Relaxed point defects in TaAsO5 (P4/n)

Each is one defect in a periodic cell, named by the atoms that it adds and removes. Nearby atoms may have rearranged, and its site needn't be the most stable one. Unless it was free, the lattice is the bulk crystal's, which may come from another functional.

One O vacancy (As12O59Ta12), relaxed in HSE06:
83
Lattice="-6.6651 6.6651 -3.98 0 13.3302 -7.96 -6.6651 0 -11.9401" pbc="T T T"
As -11.607 18.225 -21.871
O -11.602 14.992 -20.81
Ta -11.603 15.009 -18.984
O -9.625 15.204 -18.857
O -11.394 13.026 -18.846
As -11.6 11.664 -17.914
As -8.279 15.024 -17.893
O -8.036 9.693 -16.98
O -10.249 11.434 -16.953
O -6.295 11.883 -16.993
O -8.451 13.619 -17.012
O -8.106 16.362 -16.929
Ta -8.278 11.651 -16.833
O -11.595 8.409 -16.734
O -8.265 11.662 -15.025
O -8.23 18.353 -14.988
O -11.371 6.273 -14.887
Ta -11.57 8.141 -14.946
O -6.912 8.121 -14.862
O -5.136 10.297 -14.851
O -4.73 13.036 -14.877
O -6.891 14.776 -14.866
O -9.63 15.211 -14.854
O -9.662 8.612 -14.813
As -8.262 8.351 -13.911
As -4.934 11.672 -13.906
As -8.262 14.992 -13.933
O -8.052 3.03 -13.001
O -10.231 4.742 -13.006
O -6.28 5.182 -12.955
O -8.507 6.955 -13.027
O -8.025 9.701 -12.973
O -3.545 11.481 -13.012
O -6.32 11.89 -13.014
O -8.469 13.64 -12.985
O -8.025 16.358 -13.002
O -6.293 18.546 -12.982
Ta -8.255 4.991 -12.853
O -4.921 8.287 -12.873
O -4.935 14.961 -12.86
Ta -8.335 11.67 -12.835
O -8.269 4.99 -11.044
Ta -4.923 8.239 -11.045
O -8.294 11.673 -11.009
Ta -4.933 14.924 -11.033
O -6.903 8.099 -10.902
O -9.638 8.543 -10.872
O -5.157 10.25 -10.896
O -4.708 12.991 -10.877
O -6.897 14.737 -10.861
O -2.974 15.189 -10.866
O -5.176 16.906 -10.901
O -6.857 1.592 -10.833
O -4.727 6.369 -10.807
As -4.941 4.763 -10.149
As -8.254 8.328 -9.958
As -4.934 11.601 -9.966
O -3.558 4.803 -9.069
O -6.3 5.136 -9.1
O -8.467 6.974 -9.012
O -8.039 9.692 -9.021
O -3.56 11.419 -9.031
O -6.298 11.869 -9.037
O -1.807 13.627 -8.983
O -4.931 1.712 -8.897
Ta -8.198 5.018 -8.855
O -4.942 8.351 -8.854
Ta -1.601 11.651 -8.874
Ta -4.934 8.334 -7.059
Ta -4.932 1.657 -7.038
O -1.61 11.647 -7.049
O -5.15 3.618 -6.883
O -4.709 6.38 -6.857
O -6.889 8.1 -6.867
O -2.973 8.554 -6.875
O -5.157 10.297 -6.9
As -4.93 4.991 -5.96
As -1.601 8.316 -5.957
O -3.563 4.762 -5.028
O -1.837 6.963 -5.009
Ta -1.592 4.987 -4.894
O -1.583 4.989 -3.068
As -1.604 1.651 -1.975
